Relaxed structures: Pnna GeAsSe(001) on Fm-3m NaF(100)

2 cells of GeAsSe(001) on 10 of NaF(100), with [010] along [01-2]; the film is strained by −0.2% and −0.2% in the plane and +0.4% along its normal. The learned potential PET-MAD placed the film on the substrate, for up to three pairs of terminations. DFT then relaxed up to 6 Å on each side of the interface, with the rest of the substrate held and the rest of the film rigid, and the same atoms of each slab alone.

The interface (32 As, 80 F, 32 Ge, 80 Na and 32 Se atoms), relaxed in r2SCAN+rVV10:
256
Lattice="3.2144 9.6432 0 -9.6432 3.2144 0 0 0 53.76" pbc="T T F"
F -9.641 3.213 6.719
F -6.427 3.213 6.719
F -3.212 3.213 6.719
F 0.002 3.213 6.719
F -6.427 6.427 6.719
F -3.212 6.427 6.719
F 0.002 6.427 6.719
F -6.427 9.641 6.719
F -3.212 9.641 6.719
F 0.002 9.641 6.719
Na -1.607 1.605 6.756
Na -8.035 4.819 6.756
Na -4.821 4.819 6.756
Na -1.607 4.819 6.756
Na -8.035 8.033 6.756
Na -4.821 8.033 6.756
Na -1.607 8.033 6.756
Na 1.608 8.033 6.756
Na -4.821 11.248 6.756
Na -1.607 11.248 6.756
F -4.814 1.611 9.036
F -1.6 1.611 9.036
Na -9.637 3.217 9.03
Na -6.423 3.217 9.03
Na -3.209 3.217 9.03
Na 0.006 3.217 9.03
F -8.028 4.825 9.036
F -4.814 4.825 9.036
F -1.6 4.825 9.036
Na -6.423 6.432 9.03
Na -3.209 6.432 9.03
Na 0.006 6.432 9.03
F -8.028 8.04 9.036
F -4.814 8.04 9.036
F -1.6 8.04 9.036
F 1.615 8.04 9.036
Na -6.423 9.646 9.03
Na -3.209 9.646 9.03
Na 0.006 9.646 9.03
F -4.814 11.254 9.036
F 0 0 11.324
Na -4.822 1.607 11.324
Na -1.607 1.607 11.324
F -6.429 3.214 11.324
F -3.214 3.214 11.324
F 0 3.214 11.324
Na -8.036 4.822 11.324
Na -4.822 4.822 11.324
Na -1.607 4.822 11.324
Na 1.607 4.822 11.324
F -6.429 6.429 11.324
F -3.214 6.429 11.324
F 0 6.429 11.324
Na -4.822 8.036 11.324
Na -1.607 8.036 11.324
Na 1.607 8.036 11.324
F -6.429 9.643 11.324
F -3.214 9.643 11.324
F 0 9.643 11.324
Na -4.822 11.25 11.324
Na 0 0 13.597
F -4.822 1.607 13.597
F -1.607 1.607 13.597
Na -6.429 3.214 13.597
Na -3.214 3.214 13.597
Na 0 3.214 13.597
F -8.036 4.822 13.597
F -4.822 4.822 13.597
F -1.607 4.822 13.597
F 1.607 4.822 13.597
Na -6.429 6.429 13.597
Na -3.214 6.429 13.597
Na 0 6.429 13.597
F -4.822 8.036 13.597
F -1.607 8.036 13.597
F 1.607 8.036 13.597
Na -6.429 9.643 13.597
Na -3.214 9.643 13.597
Na 0 9.643 13.597
F -4.822 11.25 13.597
F 0 0 15.87
Na -4.822 1.607 15.87
Na -1.607 1.607 15.87
F -6.429 3.214 15.87
F -3.214 3.214 15.87
F 0 3.214 15.87
Na -8.036 4.822 15.87
Na -4.822 4.822 15.87
Na -1.607 4.822 15.87
Na 1.607 4.822 15.87
F -6.429 6.429 15.87
F -3.214 6.429 15.87
F 0 6.429 15.87
Na -4.822 8.036 15.87
Na -1.607 8.036 15.87
Na 1.607 8.036 15.87
F -6.429 9.643 15.87
F -3.214 9.643 15.87
F 0 9.643 15.87
Na -4.822 11.25 15.87
Na -0.002 0.001 18.158
F -4.821 1.609 18.166
F -1.609 1.609 18.166
Na -6.428 3.215 18.158
Na -3.215 3.215 18.164
Na -0.001 3.215 18.161
F -8.036 4.822 18.159
F -4.821 4.823 18.162
F -1.607 4.822 18.166
F 1.605 4.823 18.161
Na -6.43 6.431 18.155
Na -3.213 6.43 18.161
Na -0.001 6.43 18.166
F -4.821 8.038 18.157
F -1.606 8.037 18.168
F 1.604 8.039 18.163
Na -6.431 9.645 18.155
Na -3.212 9.644 18.16
Na -0.002 9.646 18.166
F -4.822 11.251 18.159
F 0 0.005 20.447
F -6.428 3.214 20.45
Na -8.035 4.822 20.447
F -6.434 6.43 20.44
Na -4.821 8.039 20.437
F -6.434 9.647 20.439
Na -4.824 11.248 20.442
Na -4.824 1.607 20.465
Na -1.609 1.611 20.461
F -3.219 3.214 20.464
F 0.003 3.214 20.457
Na -4.822 4.825 20.45
Na -1.606 4.823 20.46
Na 1.604 4.827 20.454
F -3.214 6.428 20.454
F 0 6.43 20.469
Na -1.604 8.034 20.468
Na 1.601 8.042 20.453
F -3.209 9.645 20.454
F -0.004 9.652 20.469
Na -9.632 3.217 22.72
Na -6.439 3.209 22.72
Na -3.225 3.22 22.747
Na 0.018 3.218 22.737
F -4.835 4.827 22.748
F -1.611 4.81 22.749
Na -6.429 6.435 22.706
Na -3.228 6.434 22.74
F -4.826 8.039 22.705
F 1.61 8.061 22.738
Na -6.426 9.642 22.711
Na -3.232 9.634 22.737
F -4.828 11.246 22.728
F -4.832 1.61 22.797
F -1.597 1.619 22.77
F -8.027 4.817 22.755
Na 0.012 6.433 22.781
F -8.03 8.042 22.759
F -1.603 8.027 22.772
Na -0.004 9.652 22.764
Se -1.498 5.553 25.759
Se -6.348 7.109 25.804
Se -2.219 9.149 25.787
Se -7.104 10.7 25.769
As -2.188 1.149 26.035
As 0.016 2.251 26.024
As -6.989 2.77 26.031
As -4.772 3.841 26.043
Ge -1.87 7.334 27.258
Ge -6.704 8.926 27.264
Ge -0.495 4.188 27.439
Ge 1.553 8.859 27.445
Ge -5.294 5.772 27.46
Ge -3.27 10.481 27.454
Ge -8.299 4.127 27.627
Ge -3.487 2.487 27.662
As 1.079 5.418 28.865
As -3.727 7.033 28.863
As -0.016 7.625 28.869
As -4.843 9.229 28.86
Se -2.116 3.734 29.118
Se -6.932 5.325 29.127
Se -1.652 10.924 29.142
Se -6.443 12.524 29.099
Se 0.297 2.905 31.752
Se -4.525 4.513 31.752
Se 0.776 10.128 31.75
Se -4.046 11.736 31.75
As -1.325 6.221 31.994
As -6.147 7.828 31.994
As -2.429 8.426 31.992
As -7.25 10.033 31.992
Ge -1.071 1.694 33.243
Ge -5.893 3.301 33.243
Ge -2.889 4.973 33.419
Ge -7.71 6.581 33.419
Ge -0.862 9.67 33.417
Ge -5.684 11.277 33.417
Ge 0.534 6.523 33.594
Ge -4.288 8.13 33.594
As -2.377 3.045 34.848
As -7.199 4.652 34.848
As -4.587 1.952 34.852
As -9.409 3.56 34.852
Se 0.889 4.723 35.075
Se -3.933 6.331 35.075
Se 0.179 8.319 35.081
Se -4.643 9.926 35.081
Se -1.52 5.529 37.695
Se -6.341 7.136 37.695
Se -2.233 9.117 37.7
Se -7.055 10.724 37.7
As -2.171 1.146 37.934
As 0.037 2.246 37.935
As -6.992 2.753 37.934
As -4.785 3.854 37.935
Ge -1.881 7.32 39.186
Ge -6.702 8.927 39.186
Ge -0.479 4.177 39.359
Ge -5.301 5.785 39.359
Ge 1.547 8.861 39.365
Ge -3.274 10.468 39.365
Ge -3.481 2.497 39.537
Ge -8.303 4.104 39.537
As 1.086 5.417 40.791
As -3.736 7.024 40.791
As -0.024 7.619 40.789
As -4.845 9.226 40.789
Se -2.113 3.71 41.027
Se -6.934 5.317 41.027
Se -1.636 10.932 41.03
Se -6.457 12.539 41.03
Se 0.289 2.93 43.658
Se -4.533 4.537 43.658
Se 0.782 10.109 43.663
Se -4.04 11.716 43.663
As -1.325 6.216 43.934
As -6.147 7.823 43.934
As -2.426 8.427 43.936
As -7.248 10.035 43.936
Ge -1.069 1.7 45.135
Ge -5.891 3.307 45.135
Ge -2.908 4.984 45.34
Ge -7.73 6.592 45.34
Ge -0.844 9.663 45.341
Ge -5.665 11.27 45.341
Ge 0.534 6.517 45.533
Ge -4.288 8.124 45.533
As -4.582 1.961 46.741
As -2.377 3.047 46.745
As -9.404 3.568 46.741
As -7.199 4.654 46.745
Se 0.905 4.727 47.018
Se -3.916 6.334 47.018
Se 0.163 8.306 47.016
Se -4.659 9.913 47.016

The strained slab of Pnna GeAsSe(001) alone (32 As, 32 Ge and 32 Se atoms), relaxed in r2SCAN+rVV10:
96
Lattice="3.2144 9.6432 0 -9.6432 3.2144 0 0 0 34.56" pbc="T T F"
Se -1.512 5.515 6.66
Se -6.334 7.123 6.66
Se -2.247 9.121 6.659
Se -7.069 10.729 6.659
As -2.182 1.153 6.932
As 0.027 2.233 6.932
As -7.003 2.759 6.931
As -4.796 3.841 6.932
Ge -1.879 7.318 8.133
Ge -6.7 8.926 8.133
Ge -0.489 4.172 8.334
Ge -5.31 5.78 8.334
Ge 1.55 8.856 8.333
Ge -3.272 10.463 8.333
Ge -3.489 2.497 8.542
Ge -8.309 4.104 8.542
As 1.088 5.416 9.74
As -3.733 7.023 9.74
As -0.025 7.612 9.74
As -4.847 9.219 9.741
Se -2.118 3.729 10.01
Se -6.939 5.337 10.011
Se -1.643 10.906 10.009
Se -6.464 12.513 10.009
Se 0.295 2.892 12.643
Se -4.527 4.5 12.643
Se 0.774 10.116 12.642
Se -4.048 11.723 12.642
As -1.327 6.208 12.885
As -6.149 7.815 12.885
As -2.43 8.413 12.883
As -7.252 10.021 12.883
Ge -1.073 1.681 14.135
Ge -5.894 3.289 14.135
Ge -2.891 4.961 14.311
Ge -7.712 6.568 14.311
Ge -0.864 9.657 14.309
Ge -5.686 11.265 14.309
Ge 0.532 6.51 14.485
Ge -4.29 8.117 14.485
As -4.589 1.94 15.744
As -2.379 3.032 15.74
As -9.41 3.547 15.744
As -7.2 4.639 15.74
Se 0.887 4.711 15.966
Se -3.935 6.318 15.966
Se 0.177 8.306 15.972
Se -4.645 9.913 15.972
Se -1.522 5.516 18.587
Se -6.343 7.123 18.587
Se -2.235 9.104 18.592
Se -7.057 10.711 18.592
As -2.173 1.133 18.825
As 0.035 2.234 18.826
As -6.994 2.74 18.825
As -4.787 3.841 18.826
Ge -1.883 7.307 20.077
Ge -6.704 8.914 20.077
Ge -0.481 4.165 20.25
Ge -5.302 5.772 20.25
Ge 1.545 8.848 20.256
Ge -3.276 10.455 20.256
Ge -3.483 2.484 20.428
Ge -8.305 4.091 20.428
As 1.084 5.404 21.683
As -3.737 7.011 21.683
As -0.025 7.606 21.68
As -4.847 9.214 21.68
Se -2.115 3.697 21.918
Se -6.936 5.305 21.918
Se -1.637 10.919 21.921
Se -6.459 12.526 21.921
Se 0.287 2.917 24.549
Se -4.535 4.524 24.549
Se 0.78 10.096 24.554
Se -4.042 11.704 24.554
As -1.327 6.203 24.826
As -6.149 7.81 24.826
As -2.428 8.415 24.828
As -7.25 10.022 24.828
Ge -1.071 1.687 26.026
Ge -5.893 3.294 26.026
Ge -2.91 4.972 26.232
Ge -7.732 6.579 26.232
Ge -0.846 9.65 26.233
Ge -5.667 11.257 26.233
Ge 0.532 6.504 26.424
Ge -4.29 8.111 26.424
As -4.584 1.948 27.632
As -2.379 3.034 27.636
As -9.406 3.555 27.632
As -7.201 4.641 27.636
Se 0.903 4.714 27.909
Se -3.918 6.322 27.909
Se 0.161 8.293 27.907
Se -4.661 9.9 27.907
